Relaxed surfaces of Nb3Ti2GaO13 (P2/m)

Miller indices refer to the conventional cell with roughly a = 12.7 Å, b = 3.8 Å, c = 10.3 Å, beta = 100.9°. A slab's termination, or an adsorbate's site, needn't be the most stable one. Unless it was free, the lattice is the bulk crystal's, which may come from another functional.

A (001) slab (4 Ga, 12 Nb, 52 O and 8 Ti atoms), relaxed in r2SCAN:
76
Lattice="7.577 0 0 0 12.7095 0 0 0 23.2017" pbc="T T F"
O 1.891 1.962 6.241
O 5.682 1.961 6.242
O 1.893 6.03 6.194
O 5.683 6.031 6.193
O 3.786 8.335 6.174
O 7.576 8.337 6.174
O 1.894 10.763 6.193
O 5.678 10.762 6.192
O -0.001 4.292 6.26
O 3.788 4.292 6.258
O 3.786 12.401 6.345
O 7.575 12.394 6.344
Ga 3.786 10.288 6.471
Ga 7.575 10.292 6.471
Ti 1.891 3.727 6.59
Ti 5.681 3.727 6.59
Nb 0 6.542 6.614
Nb 3.788 6.539 6.614
Ti 1.893 0.062 6.663
Ti 5.68 0.062 6.663
O 1.894 3.826 8.377
O 5.68 3.828 8.377
O 3.789 6.519 8.388
O 7.576 6.521 8.388
O 3.786 10.208 8.364
O 7.574 10.207 8.364
O 1.892 0.082 8.461
O 5.681 0.081 8.461
Nb 3.786 10.193 10.146
Nb 7.574 10.193 10.146
Nb 1.894 3.851 10.311
Nb 5.682 3.851 10.312
O 3.787 4.345 10.311
O 7.576 4.345 10.309
O 1.893 6.017 10.325
O 5.682 6.016 10.327
Nb 1.89 0.124 10.391
Nb 5.678 0.124 10.391
O 1.891 1.988 10.354
O 5.679 1.988 10.352
O 3.783 8.342 10.35
O 7.57 8.342 10.352
O 1.891 10.668 10.377
O 5.679 10.669 10.377
O 3.785 12.34 10.394
O 7.574 12.34 10.394
Nb 3.787 6.491 10.557
Nb 7.575 6.491 10.557
O 1.892 3.897 12.243
O 5.681 3.896 12.242
O 1.892 0.147 12.326
O 5.68 0.148 12.325
O 3.787 6.48 12.339
O 7.576 6.478 12.339
O 3.785 10.164 12.315
O 7.573 10.165 12.315
Ti 1.893 3.915 14.039
Ti 5.68 3.915 14.039
Ti 1.892 0.248 14.112
Ti 5.681 0.249 14.113
Nb 3.785 10.144 14.089
Nb 7.573 10.144 14.089
Ga 3.786 6.396 14.232
Ga 7.575 6.396 14.233
O 3.787 4.288 14.357
O 7.575 4.289 14.359
O 3.786 12.393 14.443
O 7.574 12.393 14.443
O 1.892 2.015 14.46
O 5.681 2.015 14.46
O 1.893 5.923 14.511
O 5.681 5.923 14.51
O 3.786 8.349 14.53
O 7.576 8.349 14.53
O 1.891 10.654 14.51
O 5.679 10.653 14.51

A (001) slab with H2O added as an adsorbate (4 Ga, 2 H, 12 Nb, 53 O and 8 Ti atoms), relaxed in r2SCAN with the first 28 atoms held:
79
Lattice="7.577 0 0 0 12.7095 0 0 0 23.2017" pbc="T T F"
O 1.891 1.962 6.241
O 5.682 1.961 6.242
O 1.893 6.03 6.194
O 5.683 6.031 6.193
O 3.786 8.335 6.174
O 7.576 8.337 6.174
O 1.894 10.763 6.193
O 5.678 10.762 6.192
O -0.001 4.292 6.26
O 3.788 4.292 6.258
O 3.786 12.401 6.345
O 7.575 12.394 6.344
Ga 3.786 10.288 6.471
Ga 7.575 10.292 6.471
Ti 1.891 3.727 6.59
Ti 5.681 3.727 6.59
Nb 0 6.542 6.614
Nb 3.788 6.539 6.614
Ti 1.893 0.062 6.663
Ti 5.68 0.062 6.663
O 1.894 3.826 8.377
O 5.68 3.828 8.377
O 3.789 6.519 8.388
O 7.576 6.521 8.388
O 3.786 10.208 8.364
O 7.574 10.207 8.364
O 1.892 0.082 8.461
O 5.681 0.081 8.461
Nb 3.783 10.194 10.145
Nb 7.572 10.195 10.144
O 5.668 1.99 10.347
Nb 1.896 3.85 10.302
Nb 5.683 3.851 10.307
O 0 4.342 10.307
O 3.789 4.345 10.309
O 1.894 6.018 10.321
O 5.683 6.016 10.326
O 3.775 8.341 10.345
O 7.563 8.341 10.35
Nb 1.887 0.121 10.424
Nb 5.676 0.123 10.383
O 1.9 1.989 10.371
O 1.889 10.665 10.382
O 5.677 10.671 10.373
O 3.784 12.337 10.406
O 7.571 12.338 10.388
Nb 0 6.492 10.554
Nb 3.787 6.492 10.554
O 1.896 3.925 12.237
O 5.688 3.895 12.245
O 1.87 0.127 12.349
O 5.701 0.165 12.316
O 0.003 6.479 12.338
O 3.792 6.481 12.338
O 3.792 10.146 12.311
O 7.555 10.161 12.309
Ti 1.901 3.945 14.024
Ti 5.69 3.92 14.037
Ti 5.687 0.259 14.097
Nb 3.779 10.132 14.083
Nb 7.564 10.146 14.081
Ti 1.944 0.259 14.174
Ga 0.003 6.405 14.229
Ga 3.798 6.4 14.228
O 1.924 2.046 14.44
O 0.008 4.295 14.37
O 3.796 4.302 14.366
O 3.804 12.405 14.406
O 5.692 2.025 14.479
O 1.899 5.937 14.512
O 5.69 5.929 14.513
O 3.783 8.34 14.535
O 7.576 8.352 14.533
O 1.887 10.649 14.486
O 5.665 10.631 14.516
O 7.53 12.376 14.469
H 0.759 0.02 16.387
O 1.716 0.168 16.445
H 1.812 1.101 16.669

A (001) slab with H2O added as an adsorbate (4 Ga, 2 H, 12 Nb, 53 O and 8 Ti atoms), relaxed in r2SCAN with the first 28 atoms held:
79
Lattice="7.577 0 0 0 12.7095 0 0 0 23.2017" pbc="T T F"
O 1.891 1.962 6.241
O 5.682 1.961 6.242
O 1.893 6.03 6.194
O 5.683 6.031 6.193
O 3.786 8.335 6.174
O 7.576 8.337 6.174
O 1.894 10.763 6.193
O 5.678 10.762 6.192
O -0.001 4.292 6.26
O 3.788 4.292 6.258
O 3.786 12.401 6.345
O 7.575 12.394 6.344
Ga 3.786 10.288 6.471
Ga 7.575 10.292 6.471
Ti 1.891 3.727 6.59
Ti 5.681 3.727 6.59
Nb 0 6.542 6.614
Nb 3.788 6.539 6.614
Ti 1.893 0.062 6.663
Ti 5.68 0.062 6.663
O 1.894 3.826 8.377
O 5.68 3.828 8.377
O 3.789 6.519 8.388
O 7.576 6.521 8.388
O 3.786 10.208 8.364
O 7.574 10.207 8.364
O 1.892 0.082 8.461
O 5.681 0.081 8.461
Nb 3.774 10.191 10.143
Nb 7.566 10.194 10.142
Nb 1.893 3.839 10.293
Nb 5.677 3.851 10.302
O 3.787 4.345 10.302
O 7.575 4.333 10.306
O 1.892 6.023 10.308
O 5.681 6.011 10.319
O 3.774 8.338 10.334
O 7.551 8.341 10.348
Nb 5.666 0.12 10.358
O 1.888 1.99 10.393
O 5.616 1.988 10.352
O 1.881 10.659 10.396
O 5.668 10.67 10.376
O 3.784 12.33 10.442
O 7.554 12.331 10.387
Nb 1.873 0.112 10.5
Nb 3.783 6.49 10.547
Nb 7.576 6.489 10.542
O 5.692 3.907 12.242
O 1.92 3.977 12.23
O 5.741 0.194 12.327
O 0.01 6.472 12.327
O 3.801 6.484 12.332
O 3.795 10.102 12.318
O 7.538 10.139 12.319
O 1.821 0.11 12.37
Ti 1.921 4.005 14.005
Ti 5.712 3.965 14.03
Ti 5.618 0.345 14.07
Nb 3.771 10.064 14.088
Nb 7.562 10.076 14.088
Ga 0.022 6.399 14.214
Ga 3.819 6.383 14.22
Ti 2.095 0.356 14.293
O 2.087 2.117 14.39
O 0.026 4.256 14.356
O 3.823 4.375 14.377
O 3.859 12.422 14.395
O 5.654 2.078 14.486
O 5.738 5.946 14.503
O 1.892 5.953 14.503
O 0.022 8.305 14.537
O 3.769 8.286 14.544
O 5.656 10.516 14.517
O 1.882 10.601 14.465
O 7.434 12.371 14.55
H 0.226 12.545 15.474
O 1.609 0.114 16.159
H 1.713 0.921 16.674

A (001) slab with NH3 added as an adsorbate (4 Ga, 3 H, 1 N, 12 Nb, 52 O and 8 Ti atoms), relaxed in r2SCAN with the first 28 atoms held:
80
Lattice="7.577 0 0 0 12.7095 0 0 0 23.2017" pbc="T T F"
O 1.891 1.962 6.241
O 5.682 1.961 6.242
O 1.893 6.03 6.194
O 5.683 6.031 6.193
O 3.786 8.335 6.174
O 7.576 8.337 6.174
O 1.894 10.763 6.193
O 5.678 10.762 6.192
O -0.001 4.292 6.26
O 3.788 4.292 6.258
O 3.786 12.401 6.345
O 7.575 12.394 6.344
Ga 3.786 10.288 6.471
Ga 7.575 10.292 6.471
Ti 1.891 3.727 6.59
Ti 5.681 3.727 6.59
Nb 0 6.542 6.614
Nb 3.788 6.539 6.614
Ti 1.893 0.062 6.663
Ti 5.68 0.062 6.663
O 1.894 3.826 8.377
O 5.68 3.828 8.377
O 3.789 6.519 8.388
O 7.576 6.521 8.388
O 3.786 10.208 8.364
O 7.574 10.207 8.364
O 1.892 0.082 8.461
O 5.681 0.081 8.461
Nb 3.782 10.195 10.142
Nb 7.572 10.195 10.142
O 5.663 1.99 10.349
Nb 1.89 3.847 10.299
Nb 5.678 3.85 10.306
O 3.785 4.343 10.31
O 7.572 4.342 10.308
O 1.89 6.021 10.318
O 5.678 6.014 10.328
O 3.781 8.341 10.347
O 7.554 8.341 10.347
Nb 1.887 0.118 10.445
Nb 5.675 0.121 10.379
O 1.878 1.993 10.382
O 1.888 10.661 10.38
O 5.677 10.669 10.378
O 3.787 12.334 10.396
O 7.567 12.334 10.396
Nb 3.782 6.493 10.554
Nb 7.572 6.493 10.553
O 5.684 3.893 12.249
O 1.894 3.95 12.238
O 1.891 0.104 12.342
O 5.681 0.165 12.319
O -0.001 6.483 12.338
O 3.786 6.484 12.339
O 3.788 10.153 12.313
O 7.569 10.151 12.312
Ti 5.683 3.92 14.039
Ti 1.895 3.974 14.019
Ti 5.682 0.254 14.095
Nb 3.786 10.143 14.083
Nb 7.571 10.14 14.082
Ti 1.892 0.288 14.208
Ga 3.797 6.412 14.228
Ga 7.568 6.411 14.227
O 1.896 2.058 14.415
O -0.001 4.307 14.375
O 3.791 4.307 14.376
O 3.807 12.388 14.437
O 7.55 12.39 14.433
O 5.682 2.023 14.489
O 5.683 5.936 14.514
O 1.895 5.953 14.513
O 7.561 8.349 14.545
O 3.801 8.352 14.546
O 1.891 10.607 14.531
O 5.68 10.642 14.522
N 1.886 0.175 16.472
H 1.052 0.625 16.831
H 2.697 0.666 16.828
H 1.91 11.929 16.808

A (001) slab with NH3 added as an adsorbate (4 Ga, 3 H, 1 N, 12 Nb, 52 O and 8 Ti atoms), relaxed in r2SCAN with the first 28 atoms held:
80
Lattice="7.577 0 0 0 12.7095 0 0 0 23.2017" pbc="T T F"
O 1.891 1.962 6.241
O 5.682 1.961 6.242
O 1.893 6.03 6.194
O 5.683 6.031 6.193
O 3.786 8.335 6.174
O 7.576 8.337 6.174
O 1.894 10.763 6.193
O 5.678 10.762 6.192
O -0.001 4.292 6.26
O 3.788 4.292 6.258
O 3.786 12.401 6.345
O 7.575 12.394 6.344
Ga 3.786 10.288 6.471
Ga 7.575 10.292 6.471
Ti 1.891 3.727 6.59
Ti 5.681 3.727 6.59
Nb 0 6.542 6.614
Nb 3.788 6.539 6.614
Ti 1.893 0.062 6.663
Ti 5.68 0.062 6.663
O 1.894 3.826 8.377
O 5.68 3.828 8.377
O 3.789 6.519 8.388
O 7.576 6.521 8.388
O 3.786 10.208 8.364
O 7.574 10.207 8.364
O 1.892 0.082 8.461
O 5.681 0.081 8.461
Nb 3.79 10.194 10.145
Nb 0.002 10.194 10.161
O 1.917 1.988 10.346
O 5.696 1.988 10.345
Nb 1.899 3.849 10.311
Nb 5.688 3.85 10.311
O 0.003 4.341 10.302
O 3.792 4.345 10.314
O 1.899 6.016 10.321
O 5.686 6.015 10.322
O 3.809 8.339 10.339
Nb 1.894 0.123 10.386
Nb 5.683 0.123 10.386
O 0.017 8.342 10.371
O 1.896 10.672 10.375
O 5.683 10.672 10.376
O 0.001 12.345 10.392
O 3.79 12.34 10.391
Nb 0.003 6.489 10.549
Nb 3.792 6.491 10.551
O 1.888 3.891 12.242
O 5.688 3.889 12.242
O 1.895 0.161 12.32
O 5.677 0.163 12.32
O 0 6.44 12.331
O 3.79 6.486 12.337
O 3.783 10.156 12.291
O 7.573 10.19 12.34
Ti 1.912 3.901 14.039
Ti 5.662 3.9 14.039
Ti 1.878 0.248 14.102
Ti 5.694 0.247 14.102
Nb 7.571 10.099 14.144
Nb 3.782 10.167 14.064
Ga 7.573 6.337 14.215
Ga 3.789 6.43 14.224
O 3.788 4.207 14.349
O -0.001 4.332 14.382
O 1.877 2.013 14.474
O 5.695 2.012 14.476
O 1.939 5.911 14.523
O 5.637 5.908 14.525
O 7.572 8.281 14.486
O 1.901 10.664 14.481
O 5.665 10.666 14.48
O 3.783 12.387 14.451
O 7.572 12.429 14.451
O 3.786 8.374 14.553
N 0.01 10.232 16.565
H 0.814 9.729 16.922
H 6.753 9.8 16.945
H 0.056 11.189 16.893

A (001) slab with NH3 added as an adsorbate (4 Ga, 3 H, 1 N, 12 Nb, 52 O and 8 Ti atoms), relaxed in r2SCAN with the first 28 atoms held:
80
Lattice="7.577 0 0 0 12.7095 0 0 0 23.2017" pbc="T T F"
O 1.891 1.962 6.241
O 5.682 1.961 6.242
O 1.893 6.03 6.194
O 5.683 6.031 6.193
O 3.786 8.335 6.174
O 7.576 8.337 6.174
O 1.894 10.763 6.193
O 5.678 10.762 6.192
O -0.001 4.292 6.26
O 3.788 4.292 6.258
O 3.786 12.401 6.345
O 7.575 12.394 6.344
Ga 3.786 10.288 6.471
Ga 7.575 10.292 6.471
Ti 1.891 3.727 6.59
Ti 5.681 3.727 6.59
Nb 0 6.542 6.614
Nb 3.788 6.539 6.614
Ti 1.893 0.062 6.663
Ti 5.68 0.062 6.663
O 1.894 3.826 8.377
O 5.68 3.828 8.377
O 3.789 6.519 8.388
O 7.576 6.521 8.388
O 3.786 10.208 8.364
O 7.574 10.207 8.364
O 1.892 0.082 8.461
O 5.681 0.081 8.461
Nb 3.786 10.195 10.144
Nb 7.575 10.195 10.144
Nb 5.682 3.855 10.297
O 3.792 4.35 10.314
O 7.57 4.351 10.312
O 1.892 6.022 10.331
O 5.681 6.018 10.317
O 3.788 8.345 10.343
O 7.569 8.346 10.344
Nb 1.89 0.127 10.381
Nb 5.678 0.127 10.385
O 1.89 1.98 10.366
O 5.679 1.989 10.353
Nb 1.894 3.854 10.368
O 1.891 10.662 10.373
O 5.68 10.672 10.381
O 3.789 12.342 10.392
O 7.571 12.341 10.394
Nb 3.787 6.493 10.543
Nb 7.574 6.493 10.544
O 5.682 3.893 12.243
O 1.893 0.094 12.317
O 5.681 0.16 12.333
O 1.894 3.894 12.258
O 3.797 6.496 12.329
O 7.565 6.497 12.33
O 3.788 10.16 12.318
O 7.572 10.158 12.319
Ti 5.682 3.923 14.023
Ti 1.894 0.212 14.093
Ti 5.683 0.255 14.111
Ti 1.894 3.927 14.148
Nb 3.789 10.149 14.089
Nb 7.571 10.149 14.091
Ga 3.793 6.418 14.208
Ga 7.569 6.416 14.209
O 1.89 1.969 14.407
O 3.799 4.31 14.352
O 7.566 4.316 14.355
O 5.684 2.025 14.492
O 5.68 5.941 14.515
O 1.895 5.962 14.502
O 3.79 8.357 14.548
O 1.893 10.656 14.517
O 5.679 10.65 14.517
O 3.796 12.386 14.457
O 7.565 12.38 14.458
O 7.573 8.357 14.551
N 1.907 3.769 16.414
H 1.111 3.223 16.716
H 2.754 3.293 16.698
H 1.875 4.682 16.85

A (001) slab with NH3 added as an adsorbate (4 Ga, 3 H, 1 N, 12 Nb, 52 O and 8 Ti atoms), relaxed in r2SCAN with the first 28 atoms held:
80
Lattice="7.577 0 0 0 12.7095 0 0 0 23.2017" pbc="T T F"
O 1.891 1.962 6.241
O 5.682 1.961 6.242
O 1.893 6.03 6.194
O 5.683 6.031 6.193
O 3.786 8.335 6.174
O 7.576 8.337 6.174
O 1.894 10.763 6.193
O 5.678 10.762 6.192
O -0.001 4.292 6.26
O 3.788 4.292 6.258
O 3.786 12.401 6.345
O 7.575 12.394 6.344
Ga 3.786 10.288 6.471
Ga 7.575 10.292 6.471
Ti 1.891 3.727 6.59
Ti 5.681 3.727 6.59
Nb 0 6.542 6.614
Nb 3.788 6.539 6.614
Ti 1.893 0.062 6.663
Ti 5.68 0.062 6.663
O 1.894 3.826 8.377
O 5.68 3.828 8.377
O 3.789 6.519 8.388
O 7.576 6.521 8.388
O 3.786 10.208 8.364
O 7.574 10.207 8.364
O 1.892 0.082 8.461
O 5.681 0.081 8.461
Nb 3.777 10.201 10.141
Nb 7.566 10.189 10.145
O 1.833 1.99 10.346
O 5.636 1.989 10.344
Nb 1.881 3.855 10.309
Nb 5.67 3.855 10.309
O 3.777 4.361 10.302
O 7.566 4.354 10.324
O 3.749 8.35 10.331
Nb 1.875 0.128 10.39
Nb 5.669 0.128 10.389
O 1.877 6.023 10.351
O 5.678 6.024 10.351
O 7.549 8.335 10.383
O 1.882 10.67 10.374
O 5.671 10.668 10.375
O 3.776 12.345 10.396
O 7.564 12.338 10.386
Nb 3.776 6.5 10.539
Nb 7.566 6.49 10.632
O 1.907 3.879 12.235
O 5.671 3.872 12.235
O 1.888 0.146 12.323
O 5.689 0.144 12.324
O 3.786 6.543 12.325
O 3.785 10.165 12.318
O 7.572 10.191 12.296
O 7.572 6.462 12.42
Ti 1.947 3.874 14.034
Ti 5.63 3.859 14.034
Ti 1.869 0.235 14.114
Ti 5.707 0.227 14.113
Nb 3.784 10.211 14.086
Nb 7.573 10.154 14.069
Ga 3.792 6.551 14.202
O 3.792 3.886 14.352
O 7.575 4.323 14.401
Ga 7.556 6.308 14.359
O 1.8 1.967 14.492
O 5.779 1.961 14.494
O 2.072 5.842 14.516
O 5.511 5.845 14.516
O 7.567 8.368 14.497
O 1.886 10.659 14.519
O 5.685 10.668 14.518
O -0.001 12.365 14.457
O 3.784 12.376 14.453
O 3.791 8.418 14.607
N 0.016 6.425 16.418
H 0.886 6.859 16.7
H 6.809 6.979 16.739
H 7.537 5.49 16.803
